Relaxed crystal structures

Sb2AsTe2 (C2/m), relaxed in r2SCAN+rVV10:
{"group": "C2/m", "cell": {"a": 24.146, "b": 4.154, "c": 6.129, "beta": 97.18}, "sites": [["As", "4i", 0.989, 0, 0.7983], ["Sb", "4i", 0.4147, 0, 0.7882], ["Te", "4i", 0.7961, 0, 0.7811], ["Sb", "4i", 0.2016, 0, 0.7251], ["Te", "4i", 0.6073, 0, 0.6834]]}

Sb2AsTe2 (C2/m), relaxed in r2SCAN+rVV10:
{"group": "C2/m", "cell": {"a": 24.466, "b": 4.139, "c": 7.167, "beta": 122.57}, "sites": [["As", "4i", 0.9743, 0, 0.7982], ["Sb", "4i", 0.5434, 0, 0.7727], ["Te", "4i", 0.1646, 0, 0.7537], ["Sb", "4i", 0.7617, 0, 0.7773], ["Te", "4i", 0.3513, 0, 0.766]]}

TlSb2AsTe2 (P-3m1), relaxed in r2SCAN+rVV10:
{"group": "P-3m1", "cell": {"a": 4.28, "c": 11.293}, "sites": [["As", "1a", 0, 0, 0], ["Sb", "2d", "1/3", "2/3", 0.1385], ["Te", "2d", "2/3", "1/3", 0.3], ["Tl", "1b", 0, 0, 0.5]]}

GeSb3AsTe4 (P3m1), relaxed in r2SCAN+rVV10:
{"group": "P3m1", "cell": {"a": 4.216, "c": 17.141}, "sites": [["Te", "1a", 0, 0, 0], ["Sb", "1b", "1/3", "2/3", 0.0999], ["As", "1c", "2/3", "1/3", 0.2051], ["Sb", "1a", 0, 0, 0.2895], ["Te", "1b", "1/3", "2/3", 0.4117], ["Ge", "1c", "2/3", "1/3", 0.5075], ["Te", "1a", 0, 0, 0.6092], ["Sb", "1b", "1/3", "2/3", 0.7256], ["Te", "1c", "2/3", "1/3", 0.8271]]}

GeSb3AsTe4 (Cm), relaxed in r2SCAN+D4:
{"group": "Cm", "cell": {"a": 7.421, "b": 4.19, "c": 17.585, "beta": 82.91}, "sites": [["Te", "2a", 0, 0, 0], ["Sb", "2a", 0.3388, 0, 0.0986], ["As", "2a", 0.6046, 0, 0.2011], ["Sb", "2a", -0.0605, 0, 0.2853], ["Te", "2a", 0.1936, 0, 0.4054], ["Ge", "2a", 0.5186, 0, 0.5005], ["Te", "2a", -0.2077, 0, 0.5998], ["Sb", "2a", 0.0995, 0, 0.7149], ["Te", "2a", 0.3893, 0, 0.8133]]}

GeSb3AsTe4 (P3m1), relaxed in r2SCAN+D4:
{"group": "P3m1", "cell": {"a": 4.217, "c": 17.215}, "sites": [["Te", "1a", 0, 0, 0], ["Sb", "1b", "1/3", "2/3", 0.0993], ["As", "1c", "2/3", "1/3", 0.2041], ["Sb", "1a", 0, 0, 0.2881], ["Te", "1b", "1/3", "2/3", 0.4097], ["Ge", "1c", "2/3", "1/3", 0.5054], ["Te", "1a", 0, 0, 0.6065], ["Sb", "1b", "1/3", "2/3", 0.7227], ["Te", "1c", "2/3", "1/3", 0.8235]]}
